Relaxed structures from a DFT study of one Sn atom on free-standing monolayer h-BN with a Stone-Wales defect

They can include metastable forms and reference structures, such as a clean host or a free molecule. Learned potentials proposed many of the starting structures, and made any amorphous part.

A slab (B36N36Sn), relaxed in r2SCAN+rVV10:
73
Lattice="14.9964 0 0 -7.4982 12.9873 0 0 0 14" pbc="T T F"
N 6.799 10.277 5.295
B 5.554 11.024 5.409
N 5.584 8.193 5.549
B 6.843 8.873 5.462
N 4.297 10.371 5.465
B 4.332 8.937 5.587
N 8.12 8.224 5.674
B 3.098 11.146 5.717
B 7.924 11.063 5.724
N 5.678 12.445 5.666
B 5.63 6.797 5.849
N 3.088 8.274 5.843
B 9.33 9.007 5.839
B 11.98 0.269 5.923
N 6.896 6.083 5.919
B 8.15 6.794 5.858
B 1.841 9.018 5.932
N -5.74 10.473 5.888
N 1.832 10.458 5.855
N 3.172 12.587 5.865
B 9.411 0.324 6.041
N 9.407 6.084 6.015
N -4.409 8.295 6.019
B 0.584 11.187 6.014
B 7.094 12.509 5.989
B 9.438 4.639 6.126
B 6.921 4.659 6.132
N 4.388 6.135 6.112
B 10.634 6.836 6.081
B 3.132 6.869 6.114
N 0.589 8.328 6.128
B -3.191 9.061 6.125
B -0.673 9.051 6.142
N -0.69 10.494 6.103
N 0.618 12.625 6.08
B 6.853 0.358 6.222
N 12.02 1.711 6.208
N 9.451 1.762 6.152
B 8.186 2.49 6.203
B 10.735 2.455 6.197
N 8.18 3.931 6.156
N 10.702 3.91 6.219
N -3.106 6.113 6.239
N -1.926 8.335 6.195
N -3.24 10.522 6.166
B -4.532 11.25 6.167
B -1.959 11.217 6.187
N 6.91 1.796 6.28
N 5.669 3.972 6.322
B 11.939 4.651 6.307
B -1.89 6.886 6.282
B 0.618 6.902 6.323
N -1.946 12.659 6.273
B 4.287 0.402 6.434
B 5.669 2.531 6.398
B 4.431 4.731 6.377
N -0.632 6.184 6.422
N 1.893 6.207 6.393
N -4.558 12.717 6.419
B 13.266 2.445 6.459
N -1.791 3.927 6.48
N 0.24 0.579 6.632
N 4.404 1.844 6.56
B -0.597 4.751 6.589
B 1.774 0.634 6.687
N -0.37 1.892 6.712
N 3.197 4.077 6.675
B 1.939 4.808 6.661
B 3.23 2.65 6.76
N 0.684 4.136 6.826
N 1.989 2.006 6.948
B 0.757 2.737 6.889
Sn 7.487 12.175 8.705

A slab (B36N36Sn), relaxed in r2SCAN+rVV10:
73
Lattice="14.9964 0 0 -7.4982 12.9873 0 0 0 14" pbc="T T F"
N 6.783 10.267 5.417
B 6.827 8.865 5.594
N 4.283 10.365 5.615
B 5.538 11.019 5.553
N 5.571 8.188 5.708
N 8.111 8.218 5.788
B 4.318 8.935 5.754
B 7.893 11.073 5.825
N 5.667 12.434 5.803
B 3.088 11.148 5.859
B 11.977 0.273 6.027
B 5.62 6.798 6.033
B 8.142 6.789 5.992
N 3.079 8.277 6.034
B 9.315 8.988 5.998
N 1.822 10.463 6.007
B 7.1 12.536 6.033
N 3.165 12.592 5.988
N 6.888 6.086 6.084
N 9.402 6.087 6.145
N -4.416 8.299 6.149
B 1.832 9.025 6.11
N -5.771 10.474 6.098
B 0.575 11.196 6.149
B 9.406 0.331 6.159
B 10.629 6.837 6.21
N -0.7 10.504 6.235
N 0.612 12.634 6.202
B 6.848 0.369 6.346
N 12.023 1.722 6.275
N 9.449 1.769 6.266
B 8.183 2.496 6.339
B 10.736 2.461 6.292
N 8.176 3.936 6.302
N 10.701 3.916 6.326
B 9.435 4.642 6.255
B 6.916 4.664 6.306
N 4.383 6.145 6.335
B 3.125 6.878 6.336
N -1.936 8.347 6.344
N 0.58 8.339 6.315
B -3.199 9.07 6.258
B -0.682 9.061 6.299
N -3.251 10.534 6.278
B -1.967 11.231 6.301
B -4.529 11.277 6.294
N 6.905 1.805 6.422
B 11.938 4.658 6.426
N -3.111 6.122 6.371
B -1.897 6.896 6.439
N -1.953 12.671 6.385
B 4.281 0.419 6.539
N 0.284 0.645 6.477
B 13.279 2.458 6.508
N 5.665 3.982 6.524
B 0.611 6.915 6.533
N -4.562 12.742 6.473
B 5.665 2.54 6.568
N -1.792 3.939 6.595
B 4.426 4.741 6.607
N -0.64 6.198 6.609
N 1.887 6.223 6.635
B 1.754 0.674 6.687
N -0.353 1.916 6.7
N 4.399 1.855 6.717
B -0.603 4.762 6.764
N 3.195 4.09 6.924
B 1.932 4.822 6.91
B 0.749 2.748 7.025
B 3.224 2.657 6.958
N 1.979 2.012 7.1
N 0.671 4.151 7.051
Sn 8.508 10.514 8.583

A slab (B36N36Sn), relaxed in r2SCAN+rVV10:
73
Lattice="14.9964 0 0 -7.4982 12.9873 0 0 0 14" pbc="T T F"
N 6.783 10.26 5.462
N 4.275 10.353 5.546
N 5.569 8.175 5.63
B 6.83 8.853 5.57
B 5.537 10.978 5.626
B 4.313 8.917 5.663
N 8.113 8.215 5.765
B 3.081 11.136 5.807
B 7.917 11.051 5.847
B 8.145 6.786 5.949
N 3.072 8.262 5.934
B 9.321 9.003 5.934
N 1.817 10.454 5.933
N 6.89 6.079 6.026
B 5.619 6.786 5.959
B 1.829 9.014 6.028
N -5.75 10.471 5.987
N 5.662 12.379 6.025
N 3.16 12.579 5.969
B 9.401 0.324 6.125
B 11.959 0.262 6.095
N 9.404 6.082 6.1
N -4.416 8.296 6.108
B 0.572 11.188 6.091
B 7.133 12.499 6.121
N 9.451 1.762 6.236
B 9.437 4.637 6.207
B 10.63 6.836 6.168
N 0.58 8.33 6.247
B -3.199 9.066 6.21
B -0.682 9.054 6.241
N -3.248 10.529 6.23
N -0.701 10.497 6.18
B -4.538 11.264 6.216
N 0.61 12.626 6.155
B 6.848 0.362 6.304
N 12.024 1.715 6.255
B 8.185 2.49 6.301
B 10.736 2.457 6.258
N 8.179 3.93 6.257
N 10.704 3.91 6.279
B 6.918 4.658 6.255
N -3.11 6.117 6.33
N 4.381 6.135 6.259
B 3.124 6.867 6.258
N -1.935 8.34 6.295
B -1.968 11.224 6.253
N -1.951 12.666 6.341
N 0.313 0.667 6.357
N 6.908 1.798 6.384
B 11.94 4.654 6.381
B -1.896 6.892 6.392
N -4.558 12.737 6.423
B 4.283 0.412 6.499
B 5.669 2.534 6.53
B 13.287 2.457 6.456
N -1.788 3.935 6.546
N 5.668 3.977 6.478
B 0.612 6.909 6.476
B 1.776 0.683 6.605
N -0.335 1.923 6.602
B 4.429 4.736 6.557
N -0.639 6.193 6.562
N 1.889 6.217 6.58
N 4.404 1.85 6.684
B -0.599 4.759 6.72
B 3.233 2.657 6.926
N 3.201 4.09 6.893
B 1.937 4.821 6.873
B 0.759 2.749 6.969
N 0.675 4.151 7.016
N 1.988 2.013 7.055
Sn 5.772 11.843 8.538

A slab (B36N36Sn), relaxed in r2SCAN+rVV10:
73
Lattice="14.9964 0 0 -7.4982 12.9873 0 0 0 14" pbc="T T F"
N 6.77 10.261 5.156
B 5.528 11.015 5.274
B 6.814 8.862 5.356
N 4.274 10.36 5.369
N 5.558 8.187 5.487
N 8.095 8.216 5.538
B 4.307 8.931 5.519
B 7.91 11.072 5.453
N 5.656 12.44 5.465
B 3.075 11.142 5.591
B 11.963 0.27 5.722
B 8.126 6.788 5.741
B 9.304 9 5.661
N -5.768 10.474 5.666
N 1.81 10.456 5.738
B 7.096 12.54 5.674
N 3.151 12.586 5.701
N 6.872 6.081 5.842
B 5.605 6.793 5.795
N -4.432 8.294 5.842
N 3.066 8.272 5.785
B 1.819 9.017 5.844
B 9.391 0.324 5.876
N 9.385 6.081 5.875
B 10.612 6.835 5.922
B -3.211 9.056 5.936
N -0.713 10.493 5.943
B 0.562 11.187 5.869
N 0.597 12.625 5.921
N 12.003 1.716 5.985
N 9.43 1.762 5.983
B 10.717 2.455 6.008
N 8.158 3.929 6.035
N 10.682 3.909 6.045
B 9.416 4.636 5.982
B 6.899 4.657 6.046
N -1.948 8.334 6.032
N 0.566 8.329 6.03
B -0.695 9.05 6.002
N -3.259 10.519 5.951
B -4.555 11.23 5.972
B -1.98 11.216 6.006
B 6.835 0.359 6.071
B 8.166 2.488 6.065
B 11.918 4.652 6.138
N -3.129 6.114 6.077
N 4.366 6.136 6.078
B -1.912 6.886 6.136
B 3.109 6.869 6.073
N -1.966 12.658 6.109
N 0.251 0.617 6.23
N 6.888 1.795 6.151
B 13.255 2.449 6.232
B 0.595 6.904 6.242
B 4.28 0.404 6.306
B 5.648 2.529 6.296
N -1.813 3.929 6.308
N 5.647 3.971 6.252
B 4.408 4.729 6.333
N -0.657 6.186 6.31
N 1.868 6.21 6.349
N -4.583 12.705 6.285
N 4.38 1.841 6.446
B 1.715 0.653 6.457
N -0.384 1.896 6.451
B -0.622 4.752 6.469
N 3.173 4.075 6.63
B 1.911 4.808 6.614
B 3.201 2.645 6.671
B 0.723 2.734 6.742
N 1.955 2.003 6.809
N 0.651 4.138 6.75
Sn -4.67 12.161 8.844

A slab (B36N36Sn), relaxed in r2SCAN+rVV10:
73
Lattice="14.9964 0 0 -7.4982 12.9873 0 0 0 14" pbc="T T F"
Sn 0.857 0.391 5.258
N 6.772 10.242 7.13
B 5.534 10.991 7.264
B 7.939 11.069 7.275
B 6.825 8.858 7.404
N 4.286 10.342 7.423
N 5.66 12.421 7.382
B 7.11 12.546 7.407
B 11.976 0.263 7.618
N 5.576 8.187 7.605
N 8.11 8.216 7.561
B 4.323 8.923 7.624
B 9.323 9.006 7.622
N -5.741 10.476 7.559
B 3.09 11.131 7.607
N 3.166 12.579 7.65
B 9.408 0.322 7.81
N 0.315 0.676 7.838
N 12.024 1.718 7.83
B 8.143 6.791 7.774
N -4.413 8.296 7.803
N 1.828 10.448 7.778
B -4.527 11.255 7.815
N 9.449 1.762 7.899
B 10.736 2.455 7.896
B 9.435 4.636 7.944
N 6.893 6.084 7.922
N 9.404 6.082 7.862
B 5.625 6.795 7.913
B 10.631 6.836 7.886
N 3.086 8.268 7.912
B 1.838 9.013 7.927
B -3.192 9.058 7.896
N -3.241 10.521 7.889
N -0.694 10.488 7.933
B -1.962 11.216 7.945
B 0.579 11.182 7.86
N 0.616 12.622 7.871
B 6.853 0.358 8.002
B 8.185 2.486 8.014
B 13.278 2.453 8.041
N 8.178 3.927 8.021
N 10.703 3.908 7.958
N -3.108 6.112 8.028
N -1.931 8.332 8.025
B -0.677 9.046 8.019
N -4.548 12.726 8.036
N -1.945 12.658 8.02
N 6.908 1.793 8.099
B 11.939 4.65 8.054
B 6.92 4.656 8.089
B -1.893 6.882 8.118
N 0.584 8.324 8.1
B 4.29 0.402 8.161
B 1.789 0.672 8.177
N -0.339 1.905 8.19
N -1.789 3.923 8.197
N 4.389 6.136 8.211
B 3.129 6.866 8.201
B 5.668 2.524 8.278
N 5.67 3.967 8.304
N -0.641 6.177 8.319
B 0.612 6.898 8.307
N 4.4 1.833 8.394
B -0.604 4.739 8.428
B 4.43 4.722 8.42
N 1.884 6.202 8.453
B 3.222 2.625 8.65
B 0.746 2.714 8.628
N 1.97 1.971 8.715
N 0.66 4.112 8.742
N 3.191 4.058 8.694
B 1.926 4.791 8.673

A slab (B36N36Sn), relaxed in r2SCAN+rVV10:
73
Lattice="14.9964 0 0 -7.4982 12.9873 0 0 0 14" pbc="T T F"
Sn -5.535 10.982 5.139
N 6.759 10.261 7.256
B 5.525 11.022 7.364
B 7.911 11.106 7.369
B 6.815 8.879 7.522
N 4.28 10.368 7.534
N 5.659 12.455 7.459
N -5.735 10.498 7.607
B 7.112 12.574 7.58
B 11.972 0.287 7.739
N 5.569 8.208 7.723
N 8.104 8.235 7.676
B 4.317 8.949 7.738
B 9.323 9.005 7.708
B 3.082 11.155 7.722
N 3.159 12.602 7.77
B 9.401 0.342 7.942
B 8.136 6.808 7.895
N -4.417 8.312 7.92
N 1.821 10.47 7.899
B -4.516 11.291 7.938
N 12.016 1.735 7.991
N 9.441 1.781 8.039
B 10.729 2.472 8.047
N 6.886 6.104 8.041
N 9.397 6.1 7.988
B 5.617 6.815 8.027
B 10.626 6.85 8.014
N 3.08 8.291 8.024
B 1.831 9.035 8.044
B -3.195 9.077 8.029
N -3.244 10.54 8.037
B 0.573 11.203 7.991
N 0.608 12.643 8.005
B 6.844 0.378 8.14
N 0.285 0.645 8.133
B 8.177 2.505 8.148
N 10.695 3.926 8.107
B 9.429 4.653 8.08
B -0.683 9.067 8.149
N -0.7 10.509 8.071
B -1.965 11.237 8.092
N 6.899 1.813 8.232
B 13.272 2.463 8.233
N 8.17 3.947 8.152
B 6.912 4.675 8.21
B 11.933 4.665 8.205
N -3.115 6.13 8.166
N 0.578 8.345 8.218
N -1.937 8.351 8.157
N -4.565 12.743 8.205
N -1.956 12.678 8.165
B 4.276 0.422 8.312
N 4.381 6.157 8.317
B -1.899 6.901 8.252
B 3.122 6.888 8.308
B 1.749 0.672 8.385
N -0.362 1.909 8.415
B 5.659 2.543 8.405
N -1.798 3.941 8.359
N 5.661 3.987 8.418
N -0.647 6.198 8.447
B 0.605 6.918 8.422
N 4.391 1.853 8.527
B 4.42 4.742 8.527
B -0.612 4.758 8.567
N 1.877 6.223 8.556
B 3.209 2.646 8.77
B 0.733 2.731 8.785
N 3.182 4.08 8.795
B 1.918 4.812 8.778
N 1.962 1.994 8.858
N 0.655 4.135 8.861

A slab (B36N36Sn), relaxed in r2SCAN+rVV10:
73
Lattice="14.9964 0 0 -7.4982 12.9873 0 0 0 14" pbc="T T F"
B 6.837 8.935 5.518
N 6.81 10.359 5.456
N 5.588 8.239 5.627
N 8.11 8.264 5.559
B 9.34 9.037 5.637
B 8.014 11.136 5.556
B 8.117 6.824 5.703
N -4.405 8.32 5.747
B 4.351 8.983 5.721
N -5.682 10.498 5.67
N 6.866 6.101 5.781
N 9.37 6.116 5.799
B 5.604 6.809 5.751
B 10.604 6.87 5.792
N 3.1 8.287 5.799
N 4.352 10.425 5.802
B 5.608 11.101 5.79
B 9.382 4.673 5.947
N 4.355 6.11 5.875
N -3.141 6.158 5.865
B 3.108 6.846 5.865
B -1.895 6.887 5.883
B 0.611 6.88 5.925
N -1.906 8.334 5.869
N 0.604 8.323 5.893
B -0.65 9.047 5.919
B 1.86 9.03 5.877
B -3.165 9.057 5.851
N 8.131 3.952 6.01
N 10.637 3.958 6.049
B 6.873 4.668 5.954
B 11.866 4.719 5.991
N 1.858 6.146 5.953
N -0.64 6.17 5.951
N -3.186 10.503 5.974
N -0.652 10.488 6.002
N 1.87 10.475 5.953
B -4.46 11.227 6.022
B 0.615 11.194 6.032
B 3.135 11.18 5.964
B 9.423 0.351 6.14
B 8.141 2.512 6.115
N -1.883 4.028 6.13
N 5.62 3.958 6.083
B -0.629 4.737 6.12
B 1.868 4.716 6.14
B 4.365 4.68 6.054
B -1.916 11.205 6.064
N 0.645 12.633 6.121
N 3.208 12.622 6.111
B 12.009 0.331 6.23
B 6.872 0.36 6.169
N 6.879 1.801 6.178
N 9.408 1.794 6.156
B 5.618 2.52 6.209
B 10.666 2.509 6.183
N 3.116 3.987 6.222
N 5.777 12.503 6.196
N -1.903 12.642 6.183
B 4.33 0.369 6.317
N 0.622 4.022 6.278
B 7.348 12.497 6.258
N 4.359 1.815 6.362
N 11.94 1.796 6.359
B 3.115 2.562 6.449
N -4.451 12.648 6.392
B 13.131 2.641 6.521
B 0.609 2.645 6.737
N 1.879 1.887 6.777
B 1.875 0.427 6.855
N -0.678 2.115 7.091
N -6.855 12.824 7.374
Sn 14.122 0.663 8.544

A slab (B36N36Sn), relaxed in r2SCAN+rVV10:
73
Lattice="14.9964 0 0 -7.4982 12.9873 0 0 0 14" pbc="T T F"
N 4.34 6.136 5.633
B 3.09 6.865 5.646
B 4.346 4.696 5.714
B 6.85 4.685 5.731
N -3.157 6.141 5.747
N 1.84 6.15 5.662
N 6.844 6.129 5.687
N 9.346 6.129 5.743
N -0.661 6.152 5.724
B 5.589 6.847 5.677
B 8.094 6.845 5.746
B -1.912 6.872 5.74
B 0.588 6.872 5.69
N 0.582 8.317 5.708
N 3.085 8.308 5.694
B 1.835 9.033 5.742
N 3.099 3.988 5.818
N 5.597 3.97 5.754
N 8.102 3.966 5.802
B 1.846 4.712 5.8
B 9.355 4.681 5.805
B 11.847 4.696 5.842
B 10.592 6.855 5.763
N -4.409 8.302 5.839
N -1.922 8.322 5.782
N 5.579 8.284 5.776
B -0.668 9.038 5.784
B 4.332 9.021 5.827
N 1.835 10.472 5.836
B 6.843 0.37 5.93
N 6.85 1.811 5.891
B 5.599 2.533 5.885
B 8.108 2.526 5.883
N -1.903 3.99 5.926
N 10.605 3.962 5.908
B -0.652 4.71 5.864
N 8.085 8.288 5.867
B -3.17 9.042 5.893
N -0.673 10.479 5.862
B 0.586 11.195 5.865
N 0.593 12.636 5.907
B 9.351 0.363 5.978
N 9.359 1.807 5.989
N 0.607 4.005 5.97
B 6.814 8.976 5.979
B 9.34 8.994 5.974
N 4.329 10.446 6.045
B -1.92 11.2 5.986
B 3.087 11.184 5.984
N -1.913 12.642 6.012
N 4.349 1.824 6.053
B 10.619 2.518 6.077
B 3.109 2.576 6.095
N -3.184 10.49 6.062
N 3.094 12.626 6.068
B 4.35 0.383 6.18
N 11.865 1.806 6.348
B 13.118 2.593 6.323
N -5.661 10.413 6.31
B -4.417 11.206 6.337
B 11.838 0.32 6.405
B 0.604 2.631 6.449
N 6.79 10.356 6.407
N 1.896 1.918 6.51
B 5.531 11.146 6.47
N -4.384 12.669 6.526
B 8.05 10.897 6.732
N -0.644 2.033 6.771
N 5.469 12.522 6.836
B 2.084 0.599 7.042
B -6.724 12.139 7.743
N 1.262 0.226 8.239
Sn 13.84 0.802 8.367

A slab (B36N36Sn), relaxed in r2SCAN+rVV10:
73
Lattice="14.9964 0 0 -7.4982 12.9873 0 0 0 14" pbc="T T F"
Sn 14.818 0.181 5.329
N 5.54 12.51 6.15
B 11.863 0.327 6.328
N 11.892 1.788 6.345
N -0.558 1.922 6.34
B 13.148 2.536 6.434
N 9.371 1.798 6.503
B 8.12 2.52 6.548
B 10.635 2.51 6.454
N 8.115 3.963 6.521
N 10.619 3.959 6.522
B 6.864 4.682 6.529
B 9.368 4.679 6.535
N 6.856 6.124 6.51
B 5.598 6.835 6.524
N 5.582 8.27 6.507
B 5.537 11.132 6.454
N 3.098 12.616 6.506
B 9.355 0.356 6.553
N 6.865 1.807 6.629
N -1.887 3.979 6.627
N 5.612 3.97 6.573
B 4.363 4.696 6.596
B 11.86 4.692 6.609
N 4.349 6.132 6.573
N 9.358 6.126 6.575
B 8.106 6.839 6.556
B 3.097 6.856 6.638
N 3.08 8.29 6.632
N 8.097 8.284 6.608
B 4.326 8.992 6.577
B 6.83 8.967 6.553
N 4.306 10.42 6.568
N 6.802 10.405 6.629
N 1.827 10.462 6.649
B 3.076 11.173 6.567
N 0.6 12.63 6.646
B 6.853 0.366 6.689
B 5.618 2.531 6.662
B 0.631 2.597 6.715
N 3.115 3.995 6.658
B -0.646 4.715 6.72
B 1.865 4.724 6.736
N -3.149 6.139 6.676
N -0.657 6.157 6.745
N 1.849 6.156 6.712
B -1.909 6.873 6.737
B 0.593 6.871 6.743
B 10.599 6.856 6.657
N -4.408 8.303 6.739
N 0.584 8.311 6.743
B 1.833 9.022 6.681
B 0.583 11.189 6.693
N 4.37 1.822 6.797
B 3.13 2.563 6.766
N 0.619 4.027 6.789
N -1.919 8.319 6.785
B -3.169 9.041 6.821
B -0.666 9.034 6.777
B 9.34 9.011 6.754
N -0.67 10.475 6.778
B -1.918 11.199 6.848
N -1.899 12.639 6.805
B 4.362 0.38 6.923
N 1.885 1.865 6.908
N -3.183 10.489 6.926
N -5.683 10.451 6.984
B 7.993 11.019 7.1
B -4.427 11.222 7.087
N -4.378 12.675 7.215
B 2.026 0.593 7.592
B -7.017 12.362 8.059
N 1.088 0.309 8.671

A slab (B36N36Sn), relaxed in r2SCAN+rVV10:
73
Lattice="14.9964 0 0 -7.4982 12.9873 0 0 0 14" pbc="T T F"
Sn -0.626 1.8 5.58
N -0.626 1.803 8.22
B 14.37 0.343 8.325
B 0.638 2.534 8.325
B 13.106 2.534 8.325
B 1.875 0.359 8.393
B 4.373 0.36 8.415
B 6.872 0.36 8.418
B 9.371 0.36 8.413
B 11.869 0.359 8.391
N 1.875 1.803 8.392
N 4.373 1.803 8.418
N 6.872 1.803 8.42
N 9.371 1.803 8.418
N 11.869 1.803 8.391
B 3.126 2.526 8.407
B 5.623 2.525 8.418
B 8.121 2.525 8.418
B 10.618 2.526 8.407
N -1.877 3.97 8.39
N 0.624 3.97 8.39
N 3.123 3.968 8.408
N 5.623 3.968 8.418
N 8.122 3.968 8.418
N 10.621 3.968 8.409
B -0.626 4.692 8.391
B 1.876 4.691 8.405
B 4.373 4.69 8.413
B 6.872 4.69 8.417
B 9.371 4.69 8.414
B 11.869 4.691 8.406
N -3.126 6.133 8.416
N -0.626 6.132 8.408
N 1.874 6.133 8.414
N 4.373 6.132 8.415
N 6.872 6.132 8.417
N 9.371 6.132 8.417
B -1.876 6.854 8.412
B 0.624 6.854 8.411
B 3.124 6.854 8.415
B 5.623 6.854 8.415
B 8.122 6.854 8.416
B 10.621 6.854 8.417
N -4.375 8.297 8.419
N -1.876 8.297 8.416
N 0.624 8.297 8.414
N 3.123 8.297 8.416
N 5.622 8.297 8.415
N 8.122 8.297 8.417
B -3.126 9.018 8.417
B -0.626 9.018 8.414
B 1.873 9.018 8.414
B 4.373 9.018 8.415
B 6.872 9.017 8.413
B 9.371 9.018 8.417
N -5.625 10.461 8.417
N -3.126 10.462 8.417
N -0.626 10.461 8.415
N 1.873 10.462 8.415
N 4.373 10.461 8.415
N 6.872 10.461 8.408
B -4.375 11.182 8.414
B -1.876 11.183 8.416
B 0.624 11.183 8.415
B 3.123 11.182 8.412
B 5.622 11.18 8.405
B 8.122 11.18 8.407
N -6.874 12.625 8.391
N -4.376 12.626 8.412
N -1.876 12.626 8.418
N 0.624 12.626 8.417
N 3.123 12.626 8.409
N 5.621 12.625 8.391

A slab (B36N36Sn), relaxed in r2SCAN+rVV10:
73
Lattice="14.9964 0 0 -7.4982 12.9873 0 0 0 14" pbc="T T F"
Sn 13.631 0.042 5.082
N 6.785 10.25 7.293
B 5.546 10.995 7.359
N 5.674 12.455 7.427
B 6.832 8.861 7.545
N 4.298 10.358 7.544
B 7.941 11.078 7.484
B 7.164 12.566 7.612
N 5.579 8.191 7.716
N 8.114 8.219 7.716
B 4.33 8.931 7.735
B 3.093 11.14 7.731
B 11.965 0.286 7.764
B 9.326 9.008 7.795
N -5.744 10.481 7.751
N 3.167 12.587 7.793
B 8.146 6.792 7.922
N 1.832 10.455 7.899
B 9.405 0.327 7.973
N 6.894 6.086 8.044
N 9.405 6.083 8.03
B 5.626 6.796 8.016
N -4.412 8.297 7.978
N 3.09 8.276 8.009
B 1.84 9.018 8.035
B 0.58 11.186 8.002
B -4.532 11.261 8.025
N 0.615 12.626 8.03
N 12.022 1.715 8.064
N 9.448 1.763 8.081
B 10.734 2.457 8.105
B 9.436 4.637 8.121
B 10.633 6.837 8.061
B -3.191 9.061 8.069
N -3.242 10.524 8.074
N -0.692 10.492 8.082
B -1.963 11.219 8.119
B 6.849 0.359 8.169
B 8.183 2.489 8.179
N 8.178 3.929 8.179
N 10.702 3.908 8.162
B 6.919 4.657 8.219
N -3.107 6.112 8.207
N -1.929 8.335 8.18
N 0.587 8.328 8.212
B -0.675 9.05 8.157
N -1.95 12.66 8.199
N 0.281 0.604 8.287
N 6.906 1.795 8.259
B 13.282 2.442 8.31
B 11.941 4.648 8.253
N 4.388 6.138 8.296
B -1.891 6.884 8.277
B 3.131 6.87 8.287
N -4.56 12.723 8.272
B 4.28 0.402 8.354
B 5.665 2.526 8.422
N -1.79 3.922 8.412
N 5.668 3.969 8.42
B 0.614 6.901 8.417
B 1.758 0.646 8.487
N -0.36 1.878 8.527
B 4.427 4.725 8.517
N -0.637 6.181 8.46
N 1.887 6.206 8.539
N 4.398 1.837 8.553
B -0.602 4.742 8.595
B 3.219 2.632 8.795
B 0.744 2.714 8.846
N 3.191 4.065 8.792
B 1.928 4.796 8.775
N 1.975 1.981 8.918
N 0.667 4.119 8.88

A slab (B36N36Sn), relaxed in r2SCAN+rVV10:
73
Lattice="14.9964 0 0 -7.4982 12.9873 0 0 0 14" pbc="T T F"
N 6.798 10.24 5.044
B 6.842 8.842 5.249
B 5.556 10.993 5.163
N 4.303 10.337 5.264
B 7.942 11.054 5.317
N 5.685 12.42 5.346
N 5.586 8.165 5.376
N 8.122 8.198 5.434
B 4.335 8.908 5.407
B 3.102 11.117 5.481
B 7.125 12.524 5.538
B 11.988 0.245 5.602
B 8.152 6.768 5.628
B 9.331 8.985 5.56
N 1.837 10.43 5.627
N -5.74 10.458 5.557
N 3.178 12.562 5.583
N 6.9 6.059 5.718
B 5.632 6.769 5.671
N 3.092 8.245 5.664
N -4.407 8.274 5.742
B 1.845 8.991 5.728
B 9.417 0.3 5.751
N 9.455 1.739 5.846
N 12.026 1.694 5.849
N 9.411 6.06 5.76
B 10.637 6.814 5.812
B -3.186 9.038 5.841
N -0.686 10.467 5.839
B -4.526 11.236 5.832
B 0.588 11.161 5.757
N 0.624 12.6 5.801
B 6.859 0.334 5.94
B 10.738 2.433 5.874
B 8.191 2.465 5.926
N 8.184 3.906 5.9
N 10.707 3.886 5.919
B 6.925 4.633 5.913
B 9.442 4.614 5.857
N 4.392 6.108 5.94
B 3.135 6.84 5.938
N -1.923 8.309 5.933
N 0.593 8.3 5.913
B -0.669 9.024 5.896
N -3.237 10.501 5.862
B -1.955 11.194 5.897
N 6.915 1.771 6.009
B 11.942 4.628 6.017
N -3.103 6.09 5.964
B -1.885 6.859 6.025
N -1.941 12.635 5.98
B 4.293 0.379 6.138
N 0.294 0.573 6.134
N 5.674 3.946 6.114
B 0.622 6.873 6.115
N -4.552 12.701 6.078
B 13.256 2.427 6.152
B 5.674 2.504 6.155
N -1.787 3.901 6.186
B 4.435 4.702 6.195
N -0.629 6.153 6.187
N 1.894 6.175 6.207
B 1.775 0.624 6.309
N 4.409 1.816 6.307
B -0.593 4.719 6.349
N -0.375 1.83 6.489
B 3.235 2.616 6.55
N 3.201 4.046 6.499
B 1.94 4.774 6.48
N 0.681 4.097 6.63
N 1.994 1.966 6.721
B 0.763 2.697 6.709
Sn 14.021 1.545 8.956
